Relaxed structures from a DFT study of a Si dangling bond (backed by two Ge and one O) near the interface of HfO2/SiO2 on Si0.75Ge0.25(001) strained to Si

They can include metastable forms and reference structures, such as a clean host or a free molecule. Learned potentials proposed many of the starting structures, and made any amorphous part.

A reaction's end (Ge22H4Hf33O130Si100, charge +1, net moment 1 μB), relaxed in r2SCAN:
289
Lattice="10.8885 0 0 0 10.8885 0 1.0626 -0.3853 38.1647" pbc="T T T"
O 2.848 2.77 0.104
Si 4.052 3.87 0.212
O 8.318 8.139 0.151
Si 9.481 9.277 0.189
Si 1.595 1.755 0.319
Si 2.003 7.06 0.278
Si 4.078 9.396 0.269
Si 7.212 6.981 0.392
Si 7.507 1.807 0.472
Si 9.151 3.578 0.475
Ge 2.832 0.061 1.543
Si 0.252 8.145 1.496
Si 8.519 0.059 1.633
Si 5.684 2.782 1.605
Si 3.073 5.512 1.638
Ge 5.594 8.186 1.631
Ge 8.311 5.389 1.736
Ge 0.068 2.76 1.769
Si 4.3 1.382 2.927
Si 9.815 6.795 2.949
Ge 1.561 4.217 2.988
Si 1.523 9.527 2.966
Ge 7.024 9.62 2.96
Si 6.918 4.096 3.132
Si 4.337 6.813 3.105
Si 9.766 1.299 3.174
Si 5.616 0.047 4.377
Ge 2.937 2.74 4.362
Si 8.347 2.72 4.432
Si 0.201 5.51 4.438
Si 2.913 8.206 4.371
Ge 8.408 8.164 4.351
Si 0.261 -0.04 4.469
Si 5.652 5.479 4.514
Si 1.59 1.372 5.801
Si 6.978 1.371 5.753
Si 4.263 4.111 5.782
Si 9.735 4.1 5.78
Si 7.043 6.835 5.82
Si 1.569 6.856 5.751
Si 9.745 9.524 5.771
Si 4.287 9.553 5.766
Ge 8.357 0.004 7.145
Si 2.968 0.046 7.17
Si 0.212 2.737 7.164
Ge 5.614 2.721 7.154
Ge 2.906 5.483 7.169
Si 8.41 5.477 7.176
Si 5.66 8.2 7.169
Ge 11.071 8.151 7.178
Si 9.737 1.374 8.525
Ge 7.001 4.125 8.543
Si 4.319 6.824 8.543
Ge 1.571 9.571 8.542
Si 4.292 1.374 8.589
Si 1.543 4.107 8.552
Si 9.723 6.802 8.601
Si 7.009 9.538 8.565
Si 5.69 0.031 9.942
Si 11.035 0.004 9.921
Si 2.947 2.796 9.911
Ge 8.359 2.701 9.964
Si 11.095 5.45 9.957
Si 5.631 5.471 9.957
Ge 2.962 8.177 9.966
Si 8.36 8.185 9.952
Si 1.553 1.396 11.138
Si 9.702 4.117 11.291
Si 1.56 6.807 11.332
Si 6.986 6.831 11.295
Si 4.374 9.561 11.292
Si 6.999 1.343 11.405
Si 4.308 4.114 11.366
Si 9.693 9.545 11.359
Ge 2.955 0.105 12.527
Ge 11.057 2.658 12.565
Si 2.973 5.534 12.715
Ge 8.331 5.473 12.715
Si 11.093 8.178 12.692
Si 8.333 -0.026 12.811
Si 5.659 2.732 12.776
Ge 5.682 8.19 12.766
Ge 1.558 4.077 13.897
Si 1.641 9.59 13.884
Si 4.285 1.331 14.09
Si 9.765 1.316 14.075
Si 9.743 6.848 14.09
Si 6.98 4.098 14.176
Si 4.231 6.91 14.195
Ge 7.03 9.524 14.363
Si 2.633 2.503 15.25
Si 0.539 0.168 15.317
Si 8.709 2.962 15.344
Si 10.919 5.215 15.258
Si 3.248 8.766 15.373
Si 5.05 10.418 15.42
Si 5.83 5.754 15.469
Si 8.252 7.83 15.647
O 1.561 1.371 15.741
O 9.817 4.098 15.802
O 7.059 6.747 15.882
H 0.8 5.828 16.359
O 3.057 3.304 16.588
O 8.174 2.179 16.668
O 11.181 10.231 16.712
H 5.296 -0.042 16.826
O 2.461 8.637 16.831
O 5.102 5.413 16.881
O 8.895 8.069 17.134
Si 1.265 9.352 17.699
O 6.468 3.546 18.021
Si 2.584 3.373 18.14
Si 7.848 2.708 18.171
O 1.059 3.969 18.234
O 10.024 5.897 18.156
Si 5.31 4.645 18.287
Si 9.779 7.484 18.38
O 11.211 8.236 18.387
O 9.218 3.459 18.649
O 2.674 1.889 18.742
O 3.822 4.211 18.8
Si 10.494 4.481 18.821
O 1.957 10.259 18.839
O 7.427 1.496 19.124
O 5.953 5.564 19.449
Si 2.058 0.75 19.696
O 8.992 7.725 19.798
O 11.443 1.267 20.048
O 6.654 10.064 20.14
Si 7.518 0.539 20.416
O 10.72 4.73 20.386
O 9.116 0.256 20.588
O 2.922 0.561 21.038
Si 6.384 5.181 20.97
Si 10.377 1.025 21.216
O 7.827 4.518 21.232
Si 9.188 7.985 21.395
Hf 5.989 8.795 21.479
O 5.277 4.149 21.59
O 6.382 6.655 21.667
O 10.363 8.946 21.737
O 7.065 1.205 21.806
O 3.243 5.746 21.82
Hf 9.707 4.455 22
O 4.138 8.219 22.034
O 10.021 2.411 22.057
O 9.313 6.573 22.243
O 7.85 8.569 22.22
O 2.847 3.129 22.322
Si 3.881 4.355 22.35
O 1.54 7.686 22.307
O 11.028 0.27 22.496
Si 3.004 7.174 22.527
O 5.377 10.273 22.737
Hf 3.143 1.023 22.954
O 11.286 4.807 23.304
Hf 0.685 9.223 23.282
O 2.574 9.944 23.448
Hf 7.573 6.632 23.498
Hf 6.57 0.841 23.697
O 4.896 1.952 23.745
O 1.581 1.803 23.89
O 3.832 4.59 24.007
O 6.462 5.001 23.975
Hf 10.426 1.528 24.119
O 8.852 4.854 24.107
O 8.399 1.973 24.163
O 3.338 7.198 24.202
O 5.87 7.609 24.196
Hf 1.838 3.818 24.331
Hf 4.427 9.185 24.287
O 11.454 7.817 24.817
Hf 10.422 6.022 24.894
O 8.724 7.444 24.948
O 10.628 10.59 24.892
O 6.21 10.137 25.05
Hf 5.03 5.914 25.14
O 3.706 0.328 25.212
Hf 7.494 3.597 25.17
O 10.99 3.064 25.414
O 1.372 5.469 25.626
O 6.573 1.661 25.706
Hf 4.534 2.191 25.881
O 2.707 3 26.056
O 5.579 4.002 26.086
Hf 2.147 7.306 26.166
O 3.706 8.762 26.188
O 6.691 6.261 26.478
O 3.751 6.013 26.665
O 8.593 9.758 26.68
O 9.78 5.982 26.767
Hf 6.809 -0.259 26.915
Hf 8.288 7.575 26.942
Hf 10.511 10.409 26.945
O 1.445 0.765 27.008
O 1.27 9.108 27.024
O 7.986 3.744 27.063
Hf 3.009 10.464 27.059
O 9.914 1.442 27.187
Hf 0.928 2.704 27.311
O 4.68 0.878 27.51
O 6.487 8.8 27.714
Hf 6.499 4.904 28.046
O 1.931 6.888 28.227
O 9.964 7.932 28.178
O 7.256 1.118 28.349
O 10.379 3.9 28.36
Hf 8.866 2.482 28.531
O 2.231 3.777 28.477
O 4.894 3.652 28.607
Hf 3.367 5.459 28.645
O 8.013 6.158 28.705
Hf 9.945 5.842 28.905
O 5.213 6.373 29.004
O 2.76 9.705 29.02
O 10.609 10.321 29.031
Hf 0.824 8.5 29.13
Hf 5.587 1.866 29.355
O 0.913 1.854 29.507
Hf 5.758 8.312 29.542
O 7.287 3.455 29.559
O 5.397 10.464 29.812
O 3.72 1.491 30.057
O 11.055 6.926 30.274
O 9.264 1.866 30.43
Hf 2.348 2.954 30.354
O 2.894 5.101 30.537
O 7.374 8.191 30.525
Hf 10.888 0.477 30.738
Hf 3.594 10.345 30.67
O 9.525 4.651 30.895
O 4.393 8.452 31.046
O 0.914 9.349 31.041
O 5.844 2.486 31.394
Hf 7.918 3.228 31.544
O 1.938 0.844 31.761
O 1.046 3.675 31.809
Si 10.567 4.49 32.109
Si 7.699 8.395 32.093
O 3.493 3.368 32.227
O 7.065 4.914 32.23
Hf 11.152 7.854 32.285
O 9.872 0.079 32.434
O 2.381 7.2 32.417
O 9.16 7.836 32.369
O 7.447 9.943 32.466
Hf 2.502 5.172 32.605
Si 4.823 2.587 32.665
O 7.799 1.698 32.796
O 11.221 5.8 32.779
O 6.489 7.579 32.91
O 3.207 9.825 32.859
Si 8.398 0.234 33.072
Si 2.741 0.463 33.144
O 4.253 1.11 33.057
O 4.713 5.929 33.096
Hf 4.045 7.939 33.106
O 9.75 3.572 33.214
Si 6.362 5.926 33.237
O 5.432 3.31 34.001
O 11.197 8.703 34.087
O 1.918 0.769 34.467
O 2.421 5.172 34.576
O 8.254 0.048 34.701
O 7.174 5.827 34.657
Si 9.969 3.422 34.867
O 3.407 7.591 34.975
O 11.495 2.875 35.221
O 8.782 2.494 35.427
O 9.63 4.899 35.421
O 9.252 7.457 35.407
O 3.479 2.535 35.497
Si 5.105 2.787 35.52
Si 10.754 8.121 35.511
Si 1.946 1.955 35.576
Si 8.481 6.046 35.602
Si 2.429 6.428 35.586
Si 7.796 1.226 35.701
O 6.184 1.557 35.674
O 11.815 6.963 35.901
O 5.439 3.783 36.779
O 10.807 9.203 36.765
O 1.85 1.267 37.049
O 2.845 5.851 37.062
O 7.869 5.971 37.113
O 8.114 0.755 37.212
H 5.792 9.587 37.231
H 10.729 3.647 37.337
O 4.027 7.91 37.975

A reaction's end (Ge22H4Hf33O130Si100, charge +1, net moment 1 μB), relaxed in r2SCAN:
289
Lattice="10.8885 0 0 0 10.8885 0 1.0626 -0.3853 38.1647" pbc="T T T"
O 2.911 2.61 0.147
O 8.317 8.146 0.139
Si 4.043 3.803 0.233
Si 4.106 9.305 0.169
Si 9.495 9.265 0.181
Si 1.521 1.772 0.281
Si 2.004 6.963 0.261
Si 7.212 6.989 0.392
Si 7.56 1.805 0.456
Si 9.179 3.595 0.467
Ge 2.518 10.695 1.273
Si 0.261 8.099 1.466
Si 8.552 0.053 1.62
Si 5.771 2.833 1.586
Si 3.072 5.451 1.639
Ge 5.608 8.192 1.644
Ge 8.328 5.405 1.719
Ge 0.075 2.778 1.788
H 3.644 0.752 2.093
Ge 1.571 4.208 3.024
Si 9.827 6.786 2.968
Si 1.478 9.455 3.015
Ge 7.055 9.627 2.961
Si 4.538 1.578 3.133
Si 4.34 6.785 3.092
Si 9.78 1.294 3.176
Si 6.97 4.123 3.159
Si 5.696 0.022 4.436
Si 8.379 2.719 4.443
Ge 2.932 2.767 4.419
Si 2.944 8.182 4.376
Ge 8.425 8.165 4.351
Si 0.26 -0.039 4.484
Si 0.22 5.513 4.453
Si 5.668 5.485 4.52
Si 1.607 1.349 5.829
Si 7.029 1.387 5.803
Si 4.29 4.13 5.824
Si 9.759 4.1 5.799
Si 7.061 6.839 5.831
Si 1.586 6.858 5.774
Si 4.301 9.546 5.785
Si 9.754 9.521 5.795
Si 2.987 0.036 7.19
Ge 8.391 0.005 7.176
Si 0.233 2.734 7.176
Ge 5.636 2.726 7.173
Ge 2.925 5.497 7.192
Si 8.425 5.477 7.183
Ge 0.199 8.152 7.187
Si 5.68 8.198 7.181
Si 4.312 1.373 8.605
Si 9.767 1.377 8.556
Si 1.564 4.107 8.567
Ge 7.022 4.13 8.565
Si 4.339 6.831 8.57
Si 9.74 6.801 8.613
Si 7.026 9.539 8.583
Ge 1.587 9.566 8.566
Si 11.06 0.004 9.937
Si 2.967 2.796 9.92
Si 5.708 0.031 9.952
Ge 8.378 2.704 9.971
Si 11.11 5.448 9.964
Si 5.651 5.474 9.967
Ge 2.98 8.179 9.98
Si 8.378 8.184 9.961
Si 1.573 1.4 11.156
Si 9.719 4.117 11.306
Si 1.576 6.805 11.343
Si 7.003 6.833 11.311
Si 4.39 9.567 11.309
Si 7.017 1.345 11.415
Si 4.326 4.115 11.377
Si 9.711 9.544 11.371
Ge 2.977 0.11 12.531
Ge 11.07 2.659 12.565
Si 2.989 5.533 12.72
Ge 8.349 5.475 12.716
Si 11.11 8.177 12.698
Si 8.348 -0.025 12.816
Si 5.676 2.731 12.781
Ge 5.696 8.193 12.768
Ge 1.575 4.072 13.903
Si 1.659 9.594 13.888
Si 4.303 1.332 14.101
Si 9.779 1.317 14.082
Si 9.758 6.848 14.1
Si 6.996 4.102 14.181
Si 4.246 6.912 14.2
Ge 7.045 9.524 14.37
Si 2.649 2.5 15.25
Si 0.553 0.168 15.314
Si 8.721 2.963 15.341
Si 10.932 5.209 15.257
Si 3.265 8.766 15.373
Si 5.064 10.416 15.425
Si 5.843 5.755 15.464
Si 8.261 7.831 15.644
O 1.579 1.367 15.748
O 9.83 4.095 15.81
O 7.07 6.747 15.891
H 0.818 5.818 16.357
O 3.066 3.306 16.59
O 8.179 2.183 16.668
O 11.189 10.23 16.71
H 5.308 -0.039 16.831
O 2.472 8.635 16.832
O 5.107 5.411 16.875
O 8.904 8.075 17.133
Si 1.274 9.35 17.693
O 6.469 3.547 18.028
Si 2.59 3.375 18.137
Si 7.851 2.71 18.168
O 1.063 3.966 18.238
O 10.03 5.898 18.154
Si 5.31 4.647 18.28
Si 9.786 7.486 18.375
O 11.22 8.236 18.389
O 2.683 1.894 18.747
O 9.219 3.46 18.656
O 3.824 4.217 18.801
Si 10.497 4.481 18.815
O 1.963 10.258 18.837
O 7.43 1.498 19.123
O 5.951 5.569 19.445
Si 2.061 0.749 19.688
O 8.996 7.722 19.795
O 11.445 1.267 20.041
O 6.654 10.063 20.134
Si 7.519 0.537 20.409
O 10.72 4.733 20.383
O 9.117 0.25 20.583
O 2.92 0.558 21.035
Si 6.377 5.18 20.963
Si 10.378 1.023 21.206
O 7.82 4.522 21.234
Si 9.184 7.981 21.39
Hf 5.985 8.793 21.467
O 5.27 4.147 21.585
O 6.37 6.652 21.666
O 10.354 8.948 21.739
O 7.066 1.199 21.802
O 3.237 5.745 21.814
O 10.016 2.407 22.05
Hf 9.703 4.454 21.989
O 4.135 8.219 22.038
O 9.311 6.572 22.243
O 7.842 8.563 22.212
O 2.838 3.128 22.317
Si 3.874 4.353 22.342
O 1.535 7.686 22.301
O 11.032 0.271 22.487
Si 2.998 7.172 22.522
O 5.377 10.267 22.73
Hf 3.134 1.023 22.946
O 11.278 4.805 23.3
Hf 0.68 9.223 23.277
O 2.57 9.943 23.445
Hf 7.565 6.626 23.489
Hf 6.564 0.838 23.69
O 4.889 1.948 23.739
O 1.575 1.803 23.888
O 3.825 4.587 24.001
O 6.454 4.996 23.973
Hf 10.418 1.529 24.105
O 8.844 4.851 24.104
O 8.392 1.972 24.159
O 3.329 7.193 24.198
O 5.863 7.603 24.195
Hf 1.831 3.817 24.324
Hf 4.423 9.179 24.277
O 11.445 7.816 24.811
Hf 10.413 6.021 24.884
O 8.713 7.441 24.942
O 10.617 10.591 24.883
O 6.201 10.134 25.046
Hf 5.021 5.911 25.134
O 3.698 0.328 25.211
Hf 7.487 3.594 25.165
O 10.98 3.062 25.407
O 1.361 5.467 25.621
O 6.565 1.658 25.702
Hf 4.525 2.189 25.873
O 2.699 2.999 26.051
O 5.571 4 26.085
Hf 2.137 7.305 26.157
O 3.696 8.76 26.18
O 6.679 6.26 26.476
O 3.741 6.01 26.659
O 8.584 9.755 26.674
O 9.767 5.978 26.759
Hf 6.801 -0.26 26.909
Hf 8.277 7.573 26.933
Hf 10.502 10.408 26.934
O 1.435 0.763 27.002
O 1.26 9.106 27.018
Hf 3.001 10.462 27.05
O 7.975 3.742 27.061
O 9.903 1.439 27.185
Hf 0.916 2.702 27.298
O 4.67 0.879 27.508
O 6.476 8.8 27.713
Hf 6.487 4.902 28.039
O 1.918 6.885 28.22
O 9.954 7.928 28.17
O 7.245 1.115 28.347
O 10.37 3.896 28.353
Hf 8.854 2.481 28.525
O 2.218 3.772 28.47
O 4.88 3.65 28.604
Hf 3.355 5.455 28.634
O 8.001 6.155 28.699
Hf 9.933 5.84 28.892
O 5.198 6.372 29.001
O 2.751 9.698 29.013
O 10.596 10.317 29.023
Hf 0.813 8.497 29.12
Hf 5.574 1.864 29.348
O 0.901 1.848 29.502
Hf 5.742 8.309 29.538
O 7.27 3.449 29.556
O 5.381 10.459 29.811
O 3.708 1.486 30.056
Hf 2.335 2.948 30.343
O 11.042 6.925 30.268
O 9.252 1.866 30.428
O 2.883 5.096 30.528
O 7.358 8.188 30.522
Hf 10.873 0.474 30.727
Hf 3.579 10.338 30.665
O 9.504 4.654 30.875
O 0.905 9.346 31.033
O 4.38 8.449 31.051
O 5.827 2.487 31.395
Hf 7.9 3.225 31.538
O 1.925 0.837 31.754
O 1.023 3.674 31.793
Si 10.545 4.493 32.087
Si 7.682 8.392 32.089
O 3.471 3.362 32.226
O 7.052 4.91 32.236
Hf 11.133 7.853 32.272
O 9.859 0.071 32.427
O 2.361 7.198 32.413
O 9.142 7.833 32.367
O 7.431 9.939 32.467
Hf 2.478 5.168 32.584
Si 4.804 2.586 32.663
O 7.785 1.693 32.792
O 11.201 5.798 32.765
O 6.472 7.577 32.908
O 3.19 9.821 32.868
Si 8.386 0.23 33.066
Si 2.725 0.46 33.138
O 4.235 1.109 33.061
O 4.695 5.926 33.091
Hf 4.023 7.932 33.106
O 9.715 3.582 33.191
Si 6.344 5.926 33.235
O 5.411 3.305 34.005
O 11.188 8.697 34.08
O 1.894 0.779 34.455
O 2.395 5.146 34.556
O 8.251 0.047 34.698
O 7.145 5.835 34.663
Si 9.935 3.436 34.841
O 3.383 7.56 34.981
O 11.466 2.898 35.177
O 8.759 2.503 35.413
O 9.601 4.907 35.408
O 9.233 7.466 35.406
Si 1.911 1.984 35.539
O 3.456 2.532 35.502
Si 5.086 2.769 35.518
Si 10.744 8.113 35.501
Si 8.457 6.057 35.599
Si 2.399 6.393 35.573
Si 7.785 1.226 35.691
O 6.17 1.542 35.666
O 11.789 6.941 35.889
O 5.405 3.741 36.803
O 10.822 9.194 36.758
O 1.775 1.332 37.025
O 2.787 5.777 37.046
O 7.856 5.979 37.116
O 8.114 0.771 37.207
H 10.771 3.662 37.332
O 4.114 7.739 37.933

A reaction's end (Ge22H4Hf33O130Si100, charge +1, net moment 1 μB), relaxed in HSE06:
289
Lattice="10.8885 0 0 0 10.8885 0 1.0626 -0.3853 38.1647" pbc="T T T"
O 2.845 2.761 0.133
Si 4.049 3.857 0.227
O 8.318 8.137 0.18
Si 9.482 9.269 0.202
Si 1.597 1.744 0.333
Si 2.003 7.061 0.284
Si 4.074 9.395 0.281
Si 7.21 6.981 0.404
Si 7.5 1.799 0.49
Si 9.138 3.564 0.495
Si 0.252 8.139 1.506
Ge 2.831 0.055 1.562
Si 8.517 0.051 1.641
Si 5.68 2.775 1.622
Si 3.07 5.508 1.64
Ge 5.588 8.182 1.643
Ge 8.305 5.383 1.749
Ge 0.061 2.752 1.779
Si 4.299 1.376 2.94
Ge 1.557 4.215 2.989
Si 9.816 6.789 2.954
Si 1.518 9.52 2.977
Ge 7.021 9.617 2.968
Si 6.913 4.09 3.144
Si 4.332 6.803 3.113
Si 9.762 1.289 3.182
Si 5.613 0.042 4.385
Ge 2.931 2.737 4.366
Si 8.344 2.713 4.435
Si 0.196 5.504 4.444
Si 2.911 8.2 4.375
Ge 8.405 8.157 4.354
Si 5.648 5.474 4.521
Si 0.258 10.842 4.477
Si 1.565 6.851 5.75
Si 1.586 1.368 5.804
Si 6.975 1.367 5.753
Si 4.258 4.107 5.784
Si 9.731 4.094 5.781
Si 7.04 6.83 5.823
Si 4.284 9.548 5.769
Si 9.742 9.518 5.773
Ge 8.354 0 7.145
Si 2.965 0.043 7.169
Si 0.208 2.732 7.163
Ge 5.61 2.717 7.154
Ge 2.902 5.48 7.17
Si 8.408 5.472 7.175
Ge 11.068 8.145 7.178
Si 5.657 8.196 7.168
Si 9.735 1.37 8.522
Ge 6.998 4.121 8.54
Si 4.317 6.82 8.54
Ge 1.569 9.568 8.539
Si 4.288 1.369 8.588
Si 1.538 4.102 8.55
Si 9.72 6.796 8.6
Si 7.005 9.533 8.563
Si 5.688 0.027 9.937
Si 11.03 0 9.916
Si 2.944 2.793 9.904
Si 8.357 8.182 9.945
Ge 8.355 2.696 9.96
Si 11.093 5.446 9.953
Si 5.627 5.468 9.951
Ge 2.961 8.174 9.962
Si 1.549 1.393 11.125
Si 9.7 4.115 11.283
Si 1.557 6.804 11.325
Si 6.981 6.829 11.283
Si 4.375 9.558 11.286
Si 6.994 1.338 11.399
Si 4.304 4.112 11.357
Si 9.69 9.541 11.35
Ge 2.953 0.105 12.514
Ge 11.052 2.652 12.553
Si 2.976 5.536 12.703
Ge 8.326 5.472 12.7
Si 11.089 8.175 12.679
Si 8.33 -0.031 12.798
Si 5.653 2.73 12.763
Ge 5.682 8.187 12.758
Ge 1.559 4.076 13.877
Si 1.639 9.587 13.868
Si 4.282 1.329 14.075
Si 9.759 1.309 14.062
Si 9.736 6.848 14.074
Si 6.975 4.098 14.157
Si 4.231 6.91 14.187
Ge 7.032 9.519 14.352
Si 2.63 2.502 15.234
Si 10.907 5.206 15.23
Si 0.54 0.167 15.296
Si 8.697 2.957 15.321
Si 3.251 8.768 15.351
Si 5.049 10.416 15.397
Si 5.835 5.753 15.457
Si 8.252 7.827 15.637
O 1.557 1.371 15.708
O 9.803 4.094 15.763
O 7.061 6.745 15.865
H 0.78 5.809 16.34
O 3.044 3.298 16.576
O 8.163 2.187 16.651
O 11.191 10.237 16.693
H 5.293 -0.044 16.802
O 2.471 8.65 16.812
O 5.117 5.403 16.869
O 8.899 8.063 17.121
Si 1.275 9.361 17.679
O 6.465 3.538 18.026
Si 2.579 3.378 18.126
Si 7.851 2.711 18.156
O 1.06 3.981 18.228
O 10.04 5.909 18.155
Si 5.311 4.64 18.277
Si 9.79 7.493 18.368
O 11.219 8.246 18.363
O 9.217 3.474 18.62
O 2.66 1.899 18.737
O 3.821 4.211 18.777
Si 10.494 4.486 18.811
O 1.962 10.267 18.821
O 7.45 1.498 19.114
O 5.947 5.557 19.444
Si 2.054 0.753 19.683
O 9.014 7.741 19.789
O 11.437 1.252 20.043
O 6.653 10.071 20.126
Si 7.518 0.541 20.405
O 10.704 4.716 20.378
O 9.113 0.254 20.593
O 2.919 0.573 21.023
Si 6.374 5.183 20.967
Si 10.375 1.022 21.213
O 7.812 4.524 21.24
Si 9.188 7.982 21.389
Hf 5.986 8.796 21.459
O 5.264 4.161 21.591
O 6.369 6.657 21.659
O 7.058 1.204 21.792
O 3.236 5.758 21.828
O 10.352 8.939 21.766
Hf 9.698 4.455 21.995
O 4.144 8.224 22.033
O 10.021 2.406 22.052
O 9.304 6.568 22.228
O 7.842 8.556 22.198
O 2.844 3.145 22.328
O 1.549 7.705 22.308
Si 3.875 4.369 22.354
O 11.026 0.272 22.493
Si 3.008 7.188 22.53
O 5.401 10.257 22.736
Hf 3.128 1.034 22.939
O 11.266 4.801 23.308
Hf 0.691 9.232 23.288
O 2.585 9.957 23.441
Hf 7.565 6.634 23.488
Hf 6.569 0.845 23.685
O 4.882 1.935 23.734
O 1.574 1.817 23.876
O 3.829 4.6 24.008
O 6.459 5.007 23.984
Hf 10.426 1.539 24.11
O 8.844 4.86 24.102
O 8.395 1.981 24.16
O 3.34 7.211 24.202
O 5.869 7.606 24.203
Hf 1.833 3.827 24.334
Hf 4.433 9.192 24.287
O 11.452 7.824 24.818
Hf 10.415 6.029 24.888
O 8.719 7.435 24.942
O 10.632 10.608 24.893
Hf 5.03 5.915 25.149
O 6.21 10.151 25.052
O 3.701 0.329 25.224
Hf 7.487 3.604 25.175
O 10.994 3.061 25.416
O 1.365 5.48 25.614
O 6.565 1.673 25.686
Hf 4.527 2.186 25.867
O 2.703 3.003 26.049
O 5.574 4.004 26.091
Hf 2.145 7.312 26.168
O 3.698 8.77 26.184
O 6.688 6.263 26.487
O 3.743 6.022 26.668
O 8.601 9.76 26.678
O 9.777 5.989 26.764
Hf 6.819 -0.253 26.912
Hf 8.292 7.574 26.941
Hf 10.519 10.422 26.946
O 1.448 0.768 27.019
O 1.271 9.115 27.031
O 7.975 3.746 27.07
Hf 3.01 10.466 27.068
O 9.921 1.45 27.201
Hf 0.927 2.706 27.314
O 4.681 0.894 27.507
O 6.5 8.814 27.721
Hf 6.5 4.912 28.055
O 1.927 6.891 28.225
O 9.966 7.924 28.18
O 7.251 1.13 28.341
O 10.376 3.905 28.362
Hf 8.863 2.49 28.536
O 2.232 3.775 28.479
O 4.898 3.671 28.628
Hf 3.367 5.461 28.648
O 8.016 6.164 28.705
Hf 9.948 5.85 28.901
O 5.207 6.389 29.005
O 2.763 9.705 29.029
O 10.613 10.319 29.028
Hf 0.823 8.502 29.131
Hf 5.586 1.872 29.355
O 0.913 1.859 29.523
Hf 5.764 8.324 29.548
O 7.287 3.454 29.568
O 5.393 10.469 29.804
O 3.724 1.497 30.063
O 11.053 6.93 30.274
O 9.255 1.858 30.428
Hf 2.35 2.959 30.358
O 2.885 5.098 30.535
O 7.374 8.208 30.536
Hf 10.884 0.475 30.738
Hf 3.599 10.353 30.676
O 9.534 4.631 30.921
O 0.901 9.348 31.041
O 4.408 8.47 31.058
O 5.851 2.477 31.406
Hf 7.921 3.225 31.552
O 1.941 0.834 31.765
O 1.062 3.675 31.825
Si 10.58 4.481 32.128
Si 7.71 8.402 32.1
O 3.508 3.379 32.221
O 7.072 4.908 32.25
Hf 11.155 7.851 32.288
O 9.877 0.085 32.438
O 2.394 7.203 32.422
O 9.167 7.841 32.367
O 7.46 9.945 32.485
Hf 2.512 5.177 32.607
Si 4.825 2.587 32.669
O 7.816 1.701 32.807
O 11.237 5.799 32.775
O 6.506 7.58 32.917
O 3.215 9.83 32.863
Si 8.41 0.238 33.083
Si 2.741 0.462 33.149
O 4.245 1.115 33.056
O 4.731 5.942 33.106
Hf 4.056 7.943 33.112
O 9.78 3.57 33.245
Si 6.378 5.931 33.248
O 5.424 3.299 34.011
O 11.193 8.694 34.095
O 1.92 0.771 34.47
O 2.435 5.187 34.577
O 8.267 0.05 34.71
O 7.188 5.835 34.666
Si 9.986 3.416 34.894
O 3.423 7.599 34.981
O 11.51 2.87 35.255
O 8.805 2.482 35.445
O 9.629 4.888 35.449
O 9.269 7.444 35.424
O 3.487 2.514 35.516
Si 5.11 2.772 35.53
Si 10.765 8.116 35.521
Si 1.955 1.94 35.594
Si 8.489 6.043 35.618
Si 2.447 6.438 35.588
Si 7.809 1.224 35.711
O 6.199 1.554 35.673
O 11.836 6.971 35.906
O 5.44 3.758 36.796
O 10.81 9.19 36.781
O 1.865 1.244 37.06
O 2.857 5.862 37.065
O 7.871 5.978 37.124
O 8.109 0.76 37.227
H 5.789 9.587 37.244
H 10.709 3.629 37.354
O 4.019 7.917 37.993
